Relaxed structures from a DFT study of Al substituting for Rh at the asymmetric 52.2° grain boundary (3 -4 0)/(2 -11 10) (Σ75) in CsCl-type RhAl

They can include metastable forms and reference structures, such as a clean host or a free molecule. Learned potentials proposed many of the starting structures, and made any amorphous part.

A form of the boundary (Al175Rh143), relaxed in r2SCAN:
318
Lattice="8.9356 0 -0.0024 -2.9785 14.8927 0.0004 -1.5326 9.9704 33.3518" pbc="T T T"
Rh 0 0 0
Rh 2.976 0.003 0.01
Al -1.493 12.792 0.304
Al 1.486 12.79 0.313
Al 4.467 12.789 0.308
Rh 0 10.699 0.587
Rh 2.975 10.685 0.603
Rh 5.951 10.722 0.561
Al -1.485 8.622 0.883
Al 1.488 8.611 0.9
Al 4.465 8.622 0.89
Rh 0.002 6.555 1.213
Rh 2.981 6.565 1.227
Rh 5.957 6.557 1.217
Al 1.488 4.499 1.517
Al 4.468 4.489 1.494
Al 7.455 4.484 1.508
Rh 2.977 2.416 1.738
Rh 0 2.387 1.785
Rh 5.958 2.368 1.752
Al -1.503 15.175 2.047
Al 1.491 15.178 2.048
Al 4.47 15.169 2.058
Rh -0.01 13.072 2.365
Rh 2.969 13.093 2.355
Rh 5.956 13.085 2.368
Al -1.499 10.984 2.66
Al 1.485 10.974 2.678
Al 4.458 11 2.679
Rh 5.959 8.927 2.939
Rh 0.006 8.88 2.998
Rh 2.975 8.891 3.042
Al 1.498 6.857 3.445
Al 4.516 6.859 3.42
Al 7.416 6.853 3.409
Rh 5.958 4.744 3.557
Rh -0.002 4.796 3.609
Rh 2.991 4.795 3.591
Al 1.493 2.688 3.833
Al 4.471 2.666 3.825
Al 7.436 2.665 3.844
Rh -0.023 15.46 4.032
Rh -2.979 15.45 4.111
Rh 2.992 15.449 4.1
Al -1.453 13.376 4.538
Al 1.434 13.362 4.492
Al 4.45 13.357 4.473
Rh -0.018 11.262 4.704
Rh 2.941 11.302 4.738
Rh 5.953 11.306 4.719
Al -1.465 9.139 5.071
Al 4.463 9.249 5.06
Al 1.535 9.191 5.247
Rh 0.014 7.066 5.567
Al 4.508 4.942 5.685
Al 7.38 5.041 5.688
Rh 3.154 7.118 5.722
Al 1.57 5.07 5.793
Rh 5.966 2.883 5.944
Rh -0.013 2.974 5.88
Rh 2.982 2.964 5.854
Al 1.432 15.668 6.003
Al -1.515 15.738 6.152
Al 4.519 15.683 6.204
Al 5.737 7.171 6.451
Rh 2.933 13.667 6.544
Rh 5.933 13.658 6.559
Al -1.461 11.63 6.803
Al 4.425 11.573 6.82
Al 1.328 11.663 6.779
Rh 6.021 9.537 7.008
Rh -0.015 9.535 7.219
Al 1.416 7.538 7.702
Al 7.503 2.865 7.938
Al 1.425 2.991 7.886
Al 3.909 8.719 7.878
Al 4.487 3.28 8.042
Rh 6.205 5.198 8.049
Al -0.142 5.26 8.045
Al -1.102 13.967 8.029
Rh 0.183 16.077 8.003
Al 3.63 5.966 8.123
Al 2.725 15.51 8.297
Al 7.451 7.748 8.477
Rh -0.005 11.943 9.02
Al 2.465 12.67 8.975
Al 1.769 9.975 9.116
Al 6.904 10.303 9.12
Rh 4.212 10.865 9.152
Al 5.479 13.056 9.175
Al 0.665 14.559 9.799
Al 4.843 15.903 9.817
Rh 0.138 3.217 10
Rh 2.964 7.607 9.958
Al -0.245 17.268 10.094
Al 6.572 3.851 10.231
Rh 4.133 4.611 10.205
Al 1.677 5.299 10.19
Rh -0.874 5.968 10.35
Al 5.56 6.661 10.374
Al 0.607 8.008 10.708
Rh 7.124 8.62 10.94
Al 4.674 9.29 10.959
Al -0.192 10.686 11.173
Rh 6.215 11.429 11.213
Al 3.69 12.033 11.322
Al -1.248 13.489 11.443
Rh 1.282 12.851 11.461
Rh 5.227 14.194 11.544
Al 2.736 14.937 11.645
Al -2.244 16.299 11.842
Rh 0.197 15.634 11.954
Rh 4.191 17.015 12.035
Al 1.711 17.681 12.04
Rh -0.791 18.454 12.206
Al -0.304 4.242 12.276
Rh 6.124 4.921 12.437
Al 3.648 5.648 12.448
Rh 1.191 6.32 12.552
Al 7.631 6.962 12.727
Rh 5.125 7.656 12.841
Al 2.671 8.405 12.784
Rh 0.221 9.045 13.071
Al 6.67 9.753 13.135
Al 1.741 11.097 13.234
Rh 4.203 10.422 13.251
Rh -0.758 11.827 13.41
Al 5.696 12.523 13.479
Rh 3.22 13.209 13.587
Al 0.737 13.904 13.704
Rh -1.773 14.604 13.816
Al 4.703 15.296 13.861
Rh 2.23 16.011 14.013
Al -0.281 16.732 14.119
Rh -2.744 17.411 14.188
Al 3.69 18.1 14.283
Rh 1.205 18.795 14.392
Al 1.7 4.611 14.473
Rh -0.786 5.285 14.597
Al 5.657 5.985 14.704
Rh 3.169 6.677 14.773
Al 0.707 7.365 14.893
Rh 7.155 8.053 15.031
Al 4.679 8.748 15.1
Rh 2.202 9.451 15.194
Al -0.274 10.146 15.305
Rh 6.193 10.843 15.417
Al 3.694 11.537 15.488
Rh 1.22 12.227 15.583
Al -1.265 12.927 15.675
Rh 5.176 13.613 15.772
Al 2.71 14.319 15.87
Rh 0.233 15.014 15.979
Al -2.257 15.708 16.058
Rh 4.203 16.405 16.166
Al 1.723 17.1 16.277
Rh -0.753 17.804 16.376
Al -3.246 18.487 16.464
Rh 3.202 19.181 16.582
Al 3.697 4.985 16.676
Rh 1.213 5.681 16.77
Al 7.662 6.376 16.888
Rh 5.168 7.058 16.976
Al 2.693 7.762 17.075
Rh 0.212 8.457 17.186
Al 6.672 9.154 17.294
Rh 4.183 9.848 17.373
Al 1.706 10.543 17.482
Rh -0.76 11.249 17.58
Al 5.68 11.935 17.677
Rh 3.196 12.635 17.769
Al 0.721 13.326 17.864
Rh -1.777 14.019 17.935
Al 4.69 14.716 18.047
Rh 2.213 15.411 18.158
Al -0.264 16.114 18.252
Rh -2.74 16.809 18.321
Al 3.708 17.497 18.459
Rh 1.247 18.185 18.579
Al -1.241 18.877 18.648
Rh 5.202 19.577 18.755
Al 2.715 20.251 18.879
Rh 3.21 6.067 18.961
Al 0.726 6.763 19.069
Rh 7.16 7.451 19.164
Al 4.697 8.131 19.233
Rh 2.185 8.851 19.34
Al -0.287 9.566 19.491
Rh 6.188 10.258 19.536
Al 3.678 10.958 19.649
Rh 1.195 11.653 19.765
Al -1.281 12.339 19.873
Rh 5.173 13.035 19.942
Al 2.674 13.765 20.118
Rh 0.212 14.44 20.101
Al -2.254 15.109 20.217
Rh 4.195 15.818 20.281
Rh -0.71 17.207 20.511
Al 1.744 16.457 20.568
Al -3.215 17.9 20.625
Rh 3.224 18.542 20.8
Al 0.767 19.214 20.904
Rh -1.709 19.942 20.915
Rh 5.207 6.408 21.146
Al 4.719 20.62 21.076
Al 2.704 7.181 21.312
Rh 0.225 7.847 21.317
Rh 4.218 9.228 21.399
Al 6.659 8.563 21.51
Al 1.679 9.925 21.707
Rh -0.812 10.668 21.808
Al 5.663 11.373 21.909
Rh 3.133 12.012 21.891
Al 0.725 12.829 22.03
Rh -1.799 13.434 22.139
Al 4.607 14.176 22.18
Al -0.259 15.572 22.393
Rh -2.709 16.242 22.412
Al 3.809 16.855 22.644
Al -1.145 18.201 22.978
Rh 5.29 18.894 23.002
Rh 0.282 20.252 23.147
Al -2.157 21.011 23.121
Al 2.739 19.563 23.162
Al 4.66 7.594 23.258
Rh 1.452 17.255 23.394
Rh 4.278 21.645 23.352
Al -0.428 8.959 23.535
Al 3.751 10.303 23.553
Al -1.064 11.806 24.177
Rh 0.204 13.997 24.2
Al -2.489 14.559 24.232
Al 2.647 14.887 24.236
Rh 4.42 12.919 24.332
Al 1.951 12.192 24.377
Al -3.036 17.114 24.875
Al 1.691 9.353 25.055
Al 0.785 18.896 25.229
Rh 4.233 8.785 25.349
Al 5.517 10.895 25.323
Al 4.558 19.602 25.307
Rh -1.79 19.665 25.303
Al -0.072 21.582 25.31
Al -3.087 21.997 25.414
Al 0.507 16.144 25.474
Al 2.99 21.871 25.466
Al 3 17.325 25.65
Rh 4.431 15.327 26.133
Rh -1.605 15.326 26.344
Al 5.877 13.232 26.549
Al -0.01 13.289 26.532
Al 3.088 13.199 26.574
Rh -1.517 11.205 26.793
Rh 1.483 11.195 26.808
Al -1.321 17.691 26.901
Al -0.103 9.179 27.148
Al 5.93 9.124 27.2
Al 2.983 9.194 27.349
Rh -1.55 21.979 27.408
Rh 1.434 21.899 27.498
Rh 4.429 21.888 27.472
Rh 1.262 17.745 27.631
Al 2.845 19.793 27.56
Al -2.964 19.822 27.664
Al -0.092 19.92 27.667
Rh 4.402 17.796 27.785
Al 2.88 15.672 28.105
Al -0.048 15.613 28.292
Al 5.88 15.723 28.281
Rh -1.538 13.556 28.633
Rh 1.474 13.56 28.614
Rh 4.433 13.6 28.648
Al 5.868 11.486 28.814
Al -0.034 11.505 28.879
Al 2.982 11.5 28.86
Rh 7.395 9.412 29.241
Rh 1.424 9.413 29.252
Rh 4.439 9.402 29.32
Al -3.02 22.197 29.508
Al -0.056 22.197 29.527
Al 2.922 22.174 29.519
Rh 4.418 20.066 29.744
Rh -1.542 20.119 29.795
Rh 1.424 20.068 29.761
Al -3 18.009 29.943
Al -0.101 18.004 29.932
Al 2.918 18.005 29.907
Rh 1.44 15.971 30.31
Rh -1.543 15.935 30.413
Rh 4.41 15.982 30.354
Al -0.043 13.862 30.673
Al 2.93 13.888 30.674
Al 5.914 13.878 30.692
Rh -1.541 11.777 30.984
Rh 1.447 11.769 30.997
Rh 4.425 11.79 30.987
Al -0.055 9.693 31.294
Al 2.925 9.685 31.304
Al 5.918 9.687 31.305
Rh 1.438 22.447 31.614
Rh -1.542 22.494 31.6
Rh 4.415 22.475 31.567
Al -3.039 20.378 31.844
Al 2.928 20.363 31.835
Al -0.053 20.374 31.858
Rh -1.542 18.306 32.135
Rh 1.435 18.298 32.125
Rh 4.413 18.307 32.139
Al -0.049 16.24 32.462
Al 5.901 16.24 32.469
Al 2.927 16.251 32.452
Rh 1.44 14.177 32.749
Rh -1.535 14.14 32.791
Rh 4.416 14.163 32.765
Al -0.052 12.073 33.044
Al 2.93 12.072 33.039
Al 5.909 12.07 33.048
Rh 4.418 9.967 33.341

A form of the boundary (Al177Rh145), relaxed in r2SCAN:
322
Lattice="8.9356 0 0.0034 -2.9785 14.8927 0.0049 -1.7445 10.0029 33.5459" pbc="T T T"
Rh 0 0 0
Rh 2.973 0.002 0.013
Al -1.498 12.791 0.307
Al 1.482 12.787 0.317
Al 4.465 12.79 0.31
Rh -0.007 10.695 0.597
Rh 2.971 10.683 0.61
Rh 5.944 10.725 0.565
Al -1.492 8.623 0.889
Al 1.484 8.612 0.908
Al 4.462 8.623 0.894
Rh 0.002 6.552 1.211
Rh 2.983 6.565 1.225
Rh 5.958 6.558 1.214
Al 1.493 4.498 1.512
Al 4.474 4.488 1.485
Al 7.457 4.483 1.5
Rh 2.981 2.416 1.733
Rh 5.968 2.374 1.74
Rh 0.005 2.389 1.789
Al -1.506 15.177 2.048
Al 1.504 15.18 2.035
Al 4.471 15.176 2.064
Rh -0.014 13.071 2.365
Rh 2.972 13.095 2.356
Rh 5.954 13.088 2.379
Al -1.517 10.986 2.668
Al 1.481 10.977 2.685
Al 4.453 11.001 2.687
Rh 5.947 8.934 2.95
Rh -0.01 8.885 3
Rh 2.974 8.894 3.049
Al 1.503 6.859 3.417
Al 4.522 6.863 3.426
Al 7.406 6.856 3.396
Rh 5.967 4.743 3.545
Rh 0.001 4.787 3.612
Rh 3 4.789 3.583
Al 1.499 2.707 3.837
Al 4.491 2.672 3.814
Al 7.464 2.678 3.864
Rh -0.004 15.474 4.007
Rh -2.974 15.465 4.126
Rh 2.992 15.47 4.089
Al -1.456 13.38 4.548
Al 1.433 13.379 4.466
Al 4.483 13.373 4.479
Rh -0.047 11.258 4.702
Rh 2.944 11.304 4.736
Rh 5.928 11.316 4.754
Al -1.535 9.126 5.099
Al 4.426 9.254 5.117
Al 1.511 9.208 5.212
Rh 0.013 7.086 5.492
Al 4.526 4.97 5.684
Al 1.544 5.094 5.744
Al 7.37 5.081 5.688
Rh 3.119 7.094 5.67
Rh 5.991 2.921 5.928
Rh 3.021 2.987 5.857
Rh 0.041 2.973 5.969
Al 1.395 15.677 6.031
Al -1.392 15.775 6.04
Al 4.463 15.721 6.194
Rh 2.962 13.653 6.458
Al 5.597 7.199 6.567
Rh 5.991 13.778 6.644
Al 1.279 11.727 6.71
Al -1.515 11.601 6.806
Al 4.427 11.617 6.891
Rh 5.949 9.544 7.086
Rh -0.06 9.536 7.199
Al 1.428 7.566 7.582
Al 1.683 3.457 7.935
Al -0.856 13.87 7.903
Al 7.426 2.918 7.964
Al 4.564 3.218 8.042
Al -0.187 5.357 8.047
Rh 6.169 5.247 8.078
Rh 0.024 16.117 8.098
Al 3.517 5.909 8.186
Al 2.604 15.327 8.229
Al 3.989 8.633 8.276
Al -2.549 15.918 8.349
Al 7.414 7.806 8.552
Al 2.493 12.7 8.847
Al 1.699 10.007 8.871
Rh 0.032 11.948 9.042
Al 6.866 10.359 9.183
Rh 4.159 10.914 9.253
Al 5.463 13.136 9.259
Al 0.656 14.404 9.932
Rh 0.067 3.149 10.027
Al 4.468 15.929 10.032
Rh 2.051 16.673 10.143
Rh 4.047 4.542 10.244
Al -0.431 17.234 10.217
Al 6.511 3.863 10.29
Al 1.575 5.24 10.273
Rh -0.908 5.967 10.396
Al 5.54 6.617 10.428
Rh 3.053 7.324 10.364
Al 0.597 8.037 10.756
Rh 7.081 8.634 10.997
Al 4.645 9.316 11.046
Rh 2.137 10.053 11.224
Al -0.286 10.763 11.267
Rh 6.19 11.484 11.284
Al 3.644 12.143 11.404
Al -1.3 13.531 11.585
Rh 5.126 14.21 11.684
Al 2.612 14.878 11.854
Rh 0.112 15.618 12.048
Al -2.365 16.299 11.96
Rh 4.09 17.041 12.181
Al -0.394 4.245 12.332
Al 1.578 17.768 12.288
Rh -0.901 18.456 12.311
Rh 6.059 4.943 12.514
Al 3.569 5.657 12.484
Rh 1.102 6.314 12.627
Al 7.571 6.984 12.785
Rh 5.059 7.666 12.901
Al 2.616 8.356 12.938
Rh 0.144 9.08 13.136
Al 6.582 9.784 13.198
Rh 4.111 10.468 13.326
Al 1.607 11.223 13.351
Rh -0.871 11.855 13.534
Al 5.604 12.542 13.586
Rh 3.124 13.239 13.704
Al 0.646 13.891 13.75
Rh -1.857 14.634 13.917
Al 4.611 15.318 13.996
Rh 2.127 16.028 14.147
Al -0.38 16.742 14.225
Rh -2.854 17.432 14.291
Al 3.593 18.129 14.411
Rh 1.103 18.829 14.51
Al 1.6 4.628 14.569
Rh -0.868 5.311 14.679
Al 5.577 6.007 14.784
Rh 3.086 6.69 14.86
Al 0.623 7.391 14.964
Rh 7.073 8.082 15.08
Al 4.585 8.776 15.175
Rh 2.113 9.474 15.282
Al -0.373 10.169 15.381
Rh 6.067 10.853 15.501
Al 3.602 11.556 15.588
Rh 1.126 12.256 15.674
Al -1.362 12.952 15.783
Rh 5.101 13.644 15.896
Al 2.616 14.34 15.99
Rh 0.135 15.038 16.078
Al -2.348 15.735 16.175
Rh 4.111 16.431 16.291
Al 1.62 17.122 16.396
Rh -0.865 17.823 16.489
Al -3.347 18.511 16.58
Rh 3.107 19.207 16.685
Al 3.602 5.008 16.771
Rh 1.118 5.702 16.862
Al 7.573 6.398 16.968
Rh 5.09 7.086 17.058
Al 2.605 7.788 17.151
Rh 0.115 8.478 17.256
Al 6.574 9.174 17.372
Rh 4.09 9.871 17.469
Al 1.609 10.569 17.558
Rh -0.876 11.265 17.651
Al 5.588 11.957 17.764
Rh 3.1 12.653 17.874
Al 0.623 13.353 17.96
Rh -1.841 14.057 18.047
Al 4.598 14.74 18.166
Rh 2.113 15.435 18.266
Al -0.359 16.133 18.373
Rh -2.847 16.828 18.468
Al 3.602 17.518 18.583
Rh 1.14 18.219 18.687
Al -1.351 18.903 18.763
Rh 5.093 19.599 18.869
Rh 3.123 6.08 19.037
Al 2.626 20.281 18.979
Al 0.632 6.78 19.136
Rh 7.079 7.477 19.257
Al 4.606 8.167 19.322
Rh 2.099 8.881 19.401
Al -0.386 9.591 19.551
Rh 6.082 10.275 19.631
Al 3.579 11.018 19.797
Rh 1.102 11.67 19.843
Al -1.378 12.367 19.962
Rh 5.097 13.054 20.013
Al 2.618 13.686 20.196
Rh 0.115 14.441 20.221
Al -2.356 15.126 20.349
Rh 4.081 15.83 20.411
Al 1.609 16.553 20.609
Rh -0.834 17.243 20.646
Al -3.345 17.925 20.762
Rh 3.124 18.595 20.921
Rh -1.833 19.967 21.033
Al 0.656 19.252 21.064
Rh 5.127 6.453 21.236
Al 4.619 20.665 21.215
Al 2.647 7.141 21.26
Rh 0.136 7.868 21.366
Rh 4.113 9.291 21.5
Al 6.591 8.611 21.587
Al 1.614 10.032 21.693
Rh -0.901 10.7 21.863
Al 5.526 11.378 21.962
Al 0.581 12.766 22.144
Rh -1.964 13.425 22.264
Al 4.511 14.146 22.281
Rh 2.089 14.856 22.324
Al -0.419 15.594 22.502
Rh -2.855 16.275 22.55
Al 3.629 16.872 22.792
Al -1.314 18.292 23.119
Rh 1.172 17.585 23.183
Rh 5.134 18.942 23.152
Al 4.656 7.675 23.331
Al 2.651 19.67 23.274
Rh 0.179 20.368 23.303
Al -2.285 21.046 23.257
Rh 2.174 8.236 23.405
Al -0.243 8.98 23.515
Rh 4.159 21.76 23.521
Al 3.57 10.505 23.616
Al -1.238 11.774 24.289
Rh 0.066 13.995 24.295
Al -2.64 14.55 24.364
Rh 4.194 12.961 24.505
Al 1.733 12.209 24.701
Al 2.527 14.902 24.676
Al -3.189 17.104 24.995
Al 6.775 8.991 25.198
Al 1.622 9.582 25.318
Al 0.237 16.276 25.271
Rh 4.202 8.792 25.449
Al 0.708 19 25.361
Al 4.412 19.552 25.5
Rh -1.943 19.662 25.469
Al -0.338 21.691 25.506
Al 5.081 11.039 25.644
Al 2.543 21.453 25.612
Al -3.201 21.991 25.584
Al 2.797 17.343 25.966
Rh 4.286 15.374 26.348
Rh -1.724 15.365 26.462
Al -0.202 13.293 26.656
Al 5.741 13.308 26.741
Al 2.946 13.182 26.838
Rh -1.766 11.131 26.904
Al -1.371 17.71 26.981
Rh 1.264 11.257 27.089
Al -0.237 9.188 27.354
Al 5.618 9.134 27.507
Al 2.831 9.233 27.517
Rh 4.184 21.936 27.579
Rh -1.765 21.988 27.619
Rh 1.204 21.922 27.69
Al 2.682 19.815 27.804
Rh 1.107 17.815 27.878
Al -3.145 19.828 27.859
Al -0.301 19.939 27.864
Rh 4.212 17.823 28.056
Al 2.714 15.701 28.336
Al -0.2 15.655 28.43
Al 5.761 15.783 28.449
Rh -1.702 13.594 28.793
Rh 1.282 13.605 28.811
Rh 4.272 13.651 28.846
Al 5.681 11.53 28.999
Al -0.257 11.536 29.068
Al 2.793 11.531 29.082
Rh 7.199 9.444 29.421
Rh 1.234 9.439 29.458
Rh 4.229 9.435 29.54
Al -3.238 22.231 29.683
Al -0.265 22.237 29.733
Al 2.727 22.202 29.71
Rh 4.225 20.122 29.936
Rh 1.226 20.12 29.964
Rh -1.742 20.167 30.002
Al -0.296 18.046 30.121
Al 2.722 18.05 30.13
Al -3.18 18.053 30.151
Rh 1.251 16.015 30.498
Rh 4.236 16.025 30.547
Rh -1.722 15.975 30.598
Al -0.227 13.908 30.86
Al 2.745 13.933 30.863
Al 5.743 13.923 30.879
Rh -1.728 11.821 31.168
Rh 1.254 11.814 31.191
Rh 4.24 11.839 31.182
Al -0.245 9.733 31.484
Al 2.722 9.729 31.513
Al 5.732 9.732 31.5
Rh -1.743 22.535 31.808
Rh 1.244 22.493 31.815
Rh 4.221 22.52 31.758
Al -3.231 20.427 32.047
Al 2.732 20.411 32.035
Al -0.249 20.421 32.063
Rh 1.242 18.344 32.322
Rh -1.732 18.352 32.333
Rh 4.223 18.357 32.336
Al 2.742 16.297 32.639
Al -0.237 16.286 32.653
Al 5.717 16.287 32.658
Rh 1.254 14.226 32.937
Rh -1.719 14.185 32.982
Rh 4.233 14.215 32.95
Al -0.239 12.12 33.238
Al 2.743 12.122 33.23
Al 5.723 12.118 33.241
Rh 4.231 10.014 33.529
